Relaxed structures: amorphous Si5Te85Se10

A learned potential made each cell by melting and quenching, and DFT then relaxed it at 0 K.

A cell of the glass, with its volume free (10 Se, 5 Si and 85 Te atoms), relaxed in r2SCAN+rVV10:
100
Lattice="15.2928 0 0 0 15.2928 0 0 0 15.2928" pbc="T T T"
Se 0.763 7.97 0.111
Te 10.212 14.229 0.628
Se 3.174 2.843 0.748
Te 9.05 7.598 0.71
Si 1.05 2.064 1.021
Te 3.804 10.373 1.122
Te 12.345 1.866 1.312
Te 11.555 6.47 1.432
Te 4.727 0.971 1.633
Si 2.395 8.305 1.67
Se 3.681 6.425 1.809
Te 1.761 13.592 1.82
Te 9.149 2.628 1.975
Se 6.779 3.898 1.996
Te 13.651 10.816 2.091
Te 8.167 11.775 2.093
Te 14.43 5.292 2.475
Te 12.303 14.59 2.481
Te 7.402 6.207 2.783
Te 6.998 14.154 3.046
Si 13.856 2.93 3.11
Se 0.51 1.73 3.23
Te 6.607 9.843 3.379
Te 0.03 12.525 3.681
Se 1.473 8.334 3.767
Te 10.95 9.209 3.836
Si 3.067 6.686 4.005
Te 5.251 1.562 4.315
Te 10.915 11.959 4.351
Te 4.377 12.694 4.394
Se 2.363 4.625 4.692
Te 8.94 2.751 4.787
Te 9.344 5.459 4.79
Se 12.938 2.921 5.201
Te 8.585 8.781 5.151
Te 8.743 14.661 5.253
Te 4.842 7.565 5.539
Te 13.174 0.375 5.587
Te 3.529 15.08 5.563
Te 2.219 11.666 6.005
Te 14.207 6.231 6.258
Te 14.009 8.978 6.273
Te 12.895 12.35 6.326
Se 5.827 4.779 6.434
Te 8.325 12.331 6.649
Si 3.518 4.664 6.688
Te 4.791 11.213 7.242
Te 6.855 2.585 7.518
Te 15.275 0.046 7.594
Te 10.175 6.605 7.609
Te 10.873 15.168 7.728
Se 3.097 2.694 7.762
Te 2.846 6.887 7.786
Te 10.763 2.535 8.25
Te 0.447 9.739 8.292
Te 11.601 10.731 8.299
Te 0.526 2.625 8.433
Te 12.702 5.828 8.529
Te 6.584 13.287 8.578
Te 6.382 7.007 9.415
Te 0.759 5.754 9.541
Te 2.662 14.131 9.481
Te 7.777 9.432 9.697
Te 4.529 9.879 9.723
Te 8.985 14.447 9.928
Te 10.284 8.241 10.082
Te 12.916 2.504 10.194
Te 6.374 3.163 10.229
Te 13.985 10.819 10.23
Te 8.37 5.28 10.352
Te 9.926 11.883 10.52
Te 4.895 0.27 10.599
Te 13.295 15.086 10.623
Te 2.354 3.088 11.773
Te 1.212 10.787 11.787
Te 1.375 13.544 11.837
Te 5.046 11.669 11.92
Te 0.996 7.004 11.954
Te 12.228 5.385 12.418
Te 10.145 2.388 12.516
Te 15.229 2.259 12.682
Te 4.369 8.457 12.812
Te 7.762 11.38 12.815
Te 11.707 14.977 13.042
Te 3.843 0.911 13.057
Te 7.98 5.907 13.171
Te 3.175 5.851 13.263
Te 12.935 7.863 13.277
Te 10.347 8.845 13.273
Te 6.109 3.909 13.427
Te 13.015 12.396 13.376
Te 7.591 14.174 13.481
Te 8.015 1.951 14.253
Te 5.102 13.697 14.562
Te 10.717 11.621 14.755
Te 11.151 4.403 14.867
Te 5.73 8.854 15.143
Te 15.149 10.412 15.138
Te 0.519 15.168 15.147
Te 15.173 4.043 15.197

A cell of the glass, with its volume free (10 Se, 5 Si and 85 Te atoms), relaxed in r2SCAN+rVV10:
100
Lattice="15.3315 0 0 0 15.3315 0 0 0 15.3315" pbc="T T T"
Te 1.151 1.232 0.058
Te 12.128 10.344 0.184
Te 13.346 14.318 0.554
Te 1.842 3.828 0.735
Te 10.425 12.763 0.825
Te 1.86 12.99 0.776
Te 8.138 11.127 1.283
Te 8.429 6.481 1.357
Te 3.848 9.517 1.51
Te 13.285 1.596 1.649
Te 12.111 6.302 1.707
Te 14.981 6.84 2.039
Te 1.296 10.586 2.146
Te 2.873 6.938 2.178
Te 4.827 13.028 2.21
Te 9.012 3.332 2.259
Te 9.198 0.555 2.385
Te 5.339 1.308 2.795
Te 11.817 9.361 2.837
Te 14.234 12.779 2.823
Te 6.348 3.872 3.335
Te 1.969 3.653 3.517
Te 7.301 12.612 3.539
Te 11.707 12.034 3.853
Se 14.649 4.288 3.954
Te 2.307 0.555 4.121
Te 8.047 6.656 4.108
Te 7.211 9.317 4.204
Te 11.812 5.42 4.291
Te 11.11 0.131 4.465
Te 3.272 13.111 4.454
Te 14.98 0.392 4.999
Te 3.943 6.511 5.046
Te 6.309 0.439 5.309
Te 0.104 11.168 5.524
Te 4.73 9.114 5.625
Te 11.575 7.976 5.691
Si 15.13 5.006 6.093
Se 0.332 7.225 6.068
Te 9.437 11.681 6.224
Te 5.746 3.093 6.325
Te 9.708 14.452 6.679
Te 13.451 12.377 6.853
Te 1.674 3.61 7.036
Si 13.612 7.331 7.104
Te 6.004 11.93 7.143
Si 0.332 1.44 7.179
Te 8.348 4.437 7.427
Te 10.119 2.343 7.479
Se 13.291 5.054 7.472
Te 4.765 5.725 7.844
Te 11.666 10.3 7.854
Te 2.319 9.807 8.046
Te 5.698 15.003 8.306
Se 1.681 15.299 8.302
Te 6.311 8.073 8.449
Te 3.559 12.252 8.384
Se 13.875 1.531 8.642
Te 10.134 6.306 8.868
Se 13.631 8.685 8.889
Te 5.013 2.294 9.067
Te 7.735 10.968 9.239
Si 15.118 15.163 9.59
Te 13.909 12.942 9.728
Se 0.864 5.831 10.097
Te 9.375 14.13 10.076
Te 10.181 1.479 10.172
Te 3.401 8.686 10.344
Te 7.881 7.163 10.658
Te 11.418 4.714 10.849
Te 7.416 3.212 11.013
Te 0.911 3.447 10.963
Te 6.693 14.5 10.961
Te 5.485 5.211 11.425
Se 1.091 9.082 11.525
Te 10.371 9.567 11.599
Te 6.503 11.398 11.749
Se 0.361 0.255 11.785
Te 3.729 0.779 11.811
Te 12.972 10.136 12.024
Si 0.903 6.876 12.134
Te 13.171 0.565 12.313
Te 3.206 3.633 12.659
Te 9.364 4.68 12.716
Te 13.056 12.768 12.906
Te 6.726 8.781 13.069
Te 13.482 3.215 13.187
Te 14.007 6.613 13.295
Se 2.681 6.308 13.393
Te 10.019 13.494 13.371
Te 1.473 11.573 13.741
Te 3.898 10.256 14.051
Te 7.279 14.144 14.085
Te 9.415 9.118 14.256
Te 3.571 0.135 14.577
Te 6.479 5.621 14.619
Te 7.89 1.406 14.939
Te 11.522 2.67 15.115
Te 5.552 3.041 15.122
Te 14.857 8.525 15.178

A cell of the glass, with its volume free (10 Se, 5 Si and 85 Te atoms), relaxed in r2SCAN+rVV10:
100
Lattice="15.3701 0 0 0 15.3701 0 0 0 15.3701" pbc="T T T"
Te 10.385 9.141 0.1
Te 11.464 11.798 0.532
Te 1.159 8.763 0.61
Te 0.693 11.599 0.563
Te 2.273 5.478 0.763
Te 7.965 1.799 0.879
Te 6.031 14.331 0.88
Te 12.394 14.903 0.85
Te 4.862 8.837 1.054
Te 13.591 3.7 1.433
Te 9.346 4.131 1.37
Te 13.957 8.143 1.363
Te 4.92 2.054 1.762
Te 4.696 6.211 1.849
Se 2.914 12.212 1.881
Te 8.009 9.957 2.252
Te 14.583 14.331 2.412
Te 2.285 1.483 2.87
Te 12.295 5.652 2.861
Te 7.854 7.251 2.947
Te 14.199 11.602 2.897
Te 0.723 5.348 3.083
Te 9.679 13.301 3.166
Te 7.105 14.087 3.648
Si 2.524 11.349 3.952
Te 11.608 1.367 4.113
Te 7.369 1.713 4.226
Te 1.616 8.972 4.157
Te 10.425 3.893 4.344
Te 9.831 10.628 4.297
Te 2.367 3.672 4.531
Te 6.678 4.7 4.723
Te 9.919 7.511 4.891
Se 4.625 11.575 4.861
Te 14.057 2.094 5.09
Te 1.213 12.958 5.412
Te 12.834 13.705 5.923
Se 4.344 15.242 5.897
Te 4.043 6.861 5.965
Te 14.181 6.219 6.19
Si 3.578 13.096 6.236
Te 12.735 10.897 6.633
Se 7.518 1.501 6.841
Te 8.068 5.834 6.78
Te 2.322 8.928 6.855
Te 10.738 3.965 7.247
Te 12.115 7.806 7.176
Se 7.241 13.249 7.226
Te 10.983 15.057 7.419
Si 6.063 15.237 7.43
Se 6.342 9.811 7.589
Te 13.053 2.381 7.764
Te 1.778 1.036 8.013
Te 3.536 3.154 8.109
Te 10.311 10.953 8.089
Te 14.733 4.653 8.312
Te 5.361 6.171 8.317
Si 5.871 11.886 8.44
Se 3.673 12.506 8.433
Se 15.149 13.713 8.616
Te 14.79 11.12 8.95
Se 5.604 0.049 9.633
Te 2.721 6.475 9.714
Te 14.135 8.077 9.74
Si 6.151 9.235 9.795
Te 11.52 14.775 10.144
Te 8.581 15.017 10.158
Te 0.346 1.725 10.319
Te 9.138 3.649 10.375
Se 7.755 7.752 10.388
Te 4.764 2.681 10.529
Te 3.695 9.017 10.475
Te 11.277 11.275 10.609
Te 11.842 3.147 10.825
Te 6.361 11.529 10.892
Te 11.607 8.491 11.112
Te 0.309 14.347 11.092
Te 0.474 11.248 11.822
Te 3.091 4.738 11.86
Te 0.389 7.746 12.028
Te 12.203 5.501 12.487
Te 8.751 8.873 12.546
Te 7.991 0.341 12.703
Te 14.907 5.043 12.66
Te 8.265 3.192 12.924
Te 13.839 2.071 13.148
Te 5.79 6.002 13.232
Te 13.383 14.464 13.549
Te 4.545 8.476 13.625
Te 2.675 11.609 13.615
Te 4.309 15.26 13.551
Te 13.556 11.49 13.766
Te 12.801 8.275 14.047
Te 9.736 13.284 14.176
Te 1.563 14.751 14.223
Te 8.329 6.694 14.26
Te 4.419 2.48 14.375
Te 7.279 12.244 14.886
Te 0.616 1.935 14.962
Te 11.415 3.043 15.136

A cell of the glass, with its volume free (10 Se, 5 Si and 85 Te atoms), relaxed in r2SCAN+rVV10:
100
Lattice="15.2965 0 0 0 15.2965 0 0 0 15.2965" pbc="T T T"
Te 14.748 1.533 0.137
Te 14.657 10.153 0.137
Te 4.259 4.403 0.317
Te 12.196 0.61 0.43
Se 7.965 5.864 0.741
Se 5.319 8.162 0.901
Te 5.848 12.191 1.043
Te 6.708 1.023 1.051
Te 8.919 9.79 1.225
Te 12.672 13.35 1.432
Si 7.401 7.815 1.839
Te 2.951 11.311 1.826
Te 2.036 7.536 1.956
Te 9.11 2.066 2.09
Te 9.583 13.414 2.259
Te 10.962 6.886 2.435
Te 2.779 14.524 2.422
Te 14.447 4.913 2.538
Te 14.664 7.766 2.613
Te 0.123 11.045 2.654
Te 2.576 1.971 3.172
Te 6.872 13.573 3.271
Se 12.217 10.632 3.629
Te 8.251 3.987 3.902
Te 12.032 4.794 3.894
Te 5.289 2.571 4.03
Te 14.803 1.415 4.081
Te 10.065 8.966 4.124
Te 4.092 10.657 4.217
Te 12.035 13.894 4.195
Se 12.197 1.115 4.279
Te 7.366 7.551 4.325
Te 1.875 4.898 4.565
Te 4.626 5.464 4.636
Te 2.905 7.985 4.566
Te 8.927 11.736 5.484
Te 1.495 12.322 5.527
Te 8.375 0.239 5.864
Te 13.117 10.491 6.066
Te 3.534 14.236 6.197
Te 9.391 2.866 6.284
Te 5.851 1.261 6.507
Te 6.901 10.024 6.65
Te 14.474 13.632 6.629
Te 13.984 6.731 6.71
Te 0.005 0.987 6.831
Te 10.387 5.868 6.791
Te 1.083 4.466 7.327
Te 10.81 11.477 7.576
Te 3.661 3.304 7.682
Te 4.793 7.721 7.842
Te 0.741 8.034 8.012
Te 10.95 14.57 8.15
Te 12.586 4.658 8.327
Te 2.21 11.179 8.394
Te 6.211 11.945 8.49
Te 6.301 5.291 8.587
Te 8.751 6.519 8.98
Te 14.403 10.083 9.004
Te 2.904 14.121 8.961
Te 11.063 2.178 9.065
Te 12.161 8.389 9.345
Te 3.651 1.646 9.864
Te 12.868 13.418 9.945
Te 15.106 3.869 10.134
Te 14.786 1.169 10.196
Te 6.66 2.512 10.239
Te 8.444 11.944 10.172
Te 8.015 14.754 10.225
Te 5.285 8.879 10.349
Te 9.254 3.548 10.884
Se 3.123 5.429 11.09
Te 2.566 10.505 11.118
Se 15 7.059 11.686
Te 11.434 9.543 11.75
Te 0.307 12.138 11.809
Te 4.661 12.669 11.833
Si 4.461 7.067 11.962
Se 12.79 3.922 12.368
Te 12.291 14.475 12.419
Si 1.663 6.312 12.634
Te 6.551 14.751 12.563
Se 6.432 6.384 12.88
Te 0.459 0.328 13.037
Te 9.553 1.92 13.146
Te 10.698 7.311 13.146
Si 14.004 5.653 13.229
Te 10.41 12.504 13.308
Se 3.017 7.92 13.548
Te 2.923 1.425 13.648
Te 5.421 10.581 13.604
Te 8.139 9.915 13.754
Te 6.144 2.838 14.27
Te 11.069 3.845 14.428
Te 0.769 4.86 14.47
Te 0.583 12.513 14.496
Se 12.732 6.881 14.67
Te 8.727 14.15 14.8
Si 5.905 6.215 15.114
Te 4.104 14.437 15.212

A cell of the glass, with its volume free (10 Se, 5 Si and 85 Te atoms), relaxed in r2SCAN+rVV10:
100
Lattice="15.2705 0 0 0 15.2705 0 0 0 15.2705" pbc="T T T"
Te 3.359 10.616 0.006
Si 1.371 1.439 0.699
Te 11.135 2.413 0.752
Te 8.654 5.698 1.114
Te 7.672 10.102 1.056
Se 14.541 1.314 1.495
Te 0.67 9.756 1.826
Te 6.127 13.164 1.763
Te 10.332 15.093 2.084
Te 13.373 13.19 2.227
Se 6.593 6.614 2.349
Te 1.847 6.724 2.314
Te 0.352 4.343 2.365
Te 10.087 11.225 2.437
Te 4.966 4.597 2.541
Te 0.768 12.627 2.473
Te 4.203 11.408 2.733
Te 5.244 0.329 2.793
Te 2.401 2.415 2.819
Te 13.439 9.298 2.864
Se 9.043 3.551 3.444
Te 12.012 5.987 4.206
Te 9.445 8.567 4.191
Te 8.452 12.621 4.215
Te 11.583 1.123 4.397
Te 6.91 0.812 4.977
Si 9.943 4.749 5.08
Te 5.016 7.94 5.12
Te 5.605 3.953 5.176
Te 6.993 10.291 5.217
Te 13.843 14.913 5.237
Te 1.124 7.381 5.422
Te 2.804 9.71 5.534
Te 14.176 4.796 5.587
Te 14.018 8.947 5.58
Te 0.28 11.662 5.607
Te 4.909 12.273 5.716
Te 1.969 13.976 5.783
Te 8.468 6.631 6.079
Te 10.849 10.192 6.16
Te 1.275 2.534 6.462
Te 11.052 14.333 6.456
Te 4.112 5.773 6.66
Se 10.637 3.666 7.026
Te 5.217 0.505 7.184
Te 8.282 13.693 7.405
Te 9.098 1.639 7.57
Te 14.274 1.198 7.721
Te 11.601 8.032 7.766
Te 6.665 3.032 8.33
Te 13.714 5.335 8.352
Te 0.017 11.621 8.508
Te 5.126 12.531 8.536
Te 1.752 13.798 8.549
Te 10.172 12.279 8.742
Te 2.616 2.168 8.858
Te 8.454 5.202 9.038
Te 14.941 7.762 8.958
Te 4.463 9.901 9.005
Te 7.746 9.119 9.074
Te 2.22 6.826 9.647
Te 12.892 14.634 9.859
Te 6.4 6.774 10.041
Te 10.271 8.533 10.131
Te 0.185 2.369 10.296
Te 11.736 2.918 10.64
Se 12.582 10.549 11.145
Te 7.277 1.175 11.271
Te 4.266 4.493 11.303
Te 7.285 13.748 11.358
Te 15.178 14.965 11.367
Se 3.366 0.548 11.576
Te 5.299 9.384 11.846
Te 14.842 11.766 11.835
Te 1.277 5.504 11.887
Te 3.104 12.943 11.901
Te 11.106 0.566 12.022
Te 10.133 4.682 12
Te 14.207 7.139 12.097
Te 2.669 10.116 12.319
Se 9.108 10.646 12.622
Si 11.355 10.897 13.066
Te 5.504 13.152 13.385
Si 3.184 1.19 13.705
Te 8.851 1.703 13.693
Te 5.073 4.731 13.914
Te 8.053 7.014 13.856
Se 11.644 13.005 13.869
Se 1.543 2.745 14.108
Si 9.128 9.222 14.445
Te 13.061 1.154 14.471
Te 11.386 4.998 14.527
Te 14.387 5.759 14.612
Te 5.343 2.107 14.71
Te 1.769 6.854 14.701
Te 14.02 12.533 14.687
Te 5.384 8.673 14.826
Te 11.618 9.15 14.901
Te 8.537 14.527 14.928
Se 2.485 14.845 15.23

A cell of the glass, with its volume free (10 Se, 5 Si and 85 Te atoms), relaxed in r2SCAN+rVV10:
100
Lattice="15.2958 0 0 0 15.2958 0 0 0 15.2958" pbc="T T T"
Te 6.896 8.971 0.226
Te 13.489 13.628 0.465
Te 9.439 2.57 0.567
Te 9.636 9.584 0.636
Te 3.047 13.457 0.64
Te 3.522 7.506 0.799
Te 2.329 4.488 0.906
Te 11.323 6.255 1.076
Te 12.788 10.653 1.46
Te 1.356 1.886 1.554
Te 13.276 2.942 2.105
Si 10.928 3.975 2.082
Te 10.571 0.601 2.231
Te 5.711 2.412 2.25
Se 14.913 7.552 2.176
Te 8.98 12.448 2.35
Si 1.806 8.108 2.562
Se 1.566 10.404 2.689
Se 8.166 6.834 2.812
Te 15.039 13.779 2.789
Si 14.671 9.717 2.917
Te 5.241 10.754 2.914
Te 4.282 13.68 3.111
Te 3.37 1.32 3.496
Te 8.325 14.951 3.544
Te 1.389 4.534 3.669
Te 5.705 6.542 3.723
Te 7.702 10.684 4.15
Te 11.602 11.424 4.063
Se 10.021 3.807 4.189
Te 5.986 3.931 4.538
Si 9.384 5.957 4.506
Te 12.814 14.212 4.505
Se 11.164 7.446 4.566
Te 2.542 6.898 4.688
Te 12.969 1.914 4.886
Te 13.174 5.824 5.299
Te 13.876 10.103 5.253
Te 1.85 13.061 5.439
Te 1.229 0.512 5.79
Te 5.529 0.523 5.806
Te 3.933 10.025 5.949
Te 14.991 3.34 6.2
Te 9.989 13.815 6.24
Se 8.272 5.779 6.517
Te 6.211 8.53 6.507
Te 10.34 8.988 6.927
Te 5.604 13.299 6.908
Se 10.153 0.909 7.135
Te 0.058 7.382 7.391
Te 0.027 12.374 7.488
Te 3.341 1.286 7.672
Te 11.914 4.912 7.749
Si 10.028 6.616 7.787
Te 2.837 4.59 7.937
Te 11.456 12.454 8.281
Se 5.297 4.813 8.567
Te 7.635 1.418 8.693
Te 3.185 10.01 8.711
Te 13.173 14.565 8.741
Te 13.944 9.075 9.043
Te 6.519 10.138 8.959
Te 2.257 7.314 9.15
Te 7.385 14.021 9.059
Te 9.273 9.861 9.435
Te 1.877 13.435 9.356
Te 11.006 0.725 9.845
Te 1.083 0.826 9.778
Se 9.314 6.717 9.949
Te 9.923 4.09 10.063
Te 5.162 1.872 10.211
Te 5.174 6.388 10.647
Te 4.951 14.525 11.046
Te 13.756 3.232 11.227
Te 13.269 7.418 11.165
Te 9.609 12.61 11.626
Te 0.704 12.211 11.662
Te 13.992 14.189 11.98
Te 4.177 9.881 12.199
Te 6.785 11.449 12.152
Te 3.413 5.089 12.251
Te 2.73 0.563 12.357
Te 7.317 3.499 12.39
Se 11.665 0.785 12.538
Te 11.578 4.573 12.595
Te 12.058 11.234 12.722
Te 0.04 8.024 12.872
Te 7.169 7.563 13.21
Te 0.093 2.916 13.342
Te 10.808 8.902 13.504
Te 10 14.441 13.676
Te 8.771 5.355 13.964
Te 5.127 3.852 14.145
Te 14.579 10.429 14.113
Te 15.18 0.024 14.303
Te 6.934 15.263 14.313
Te 2.743 9.793 14.478
Te 6.879 12.581 14.727
Te 4.136 0.575 14.958
Te 13.384 4.825 14.971
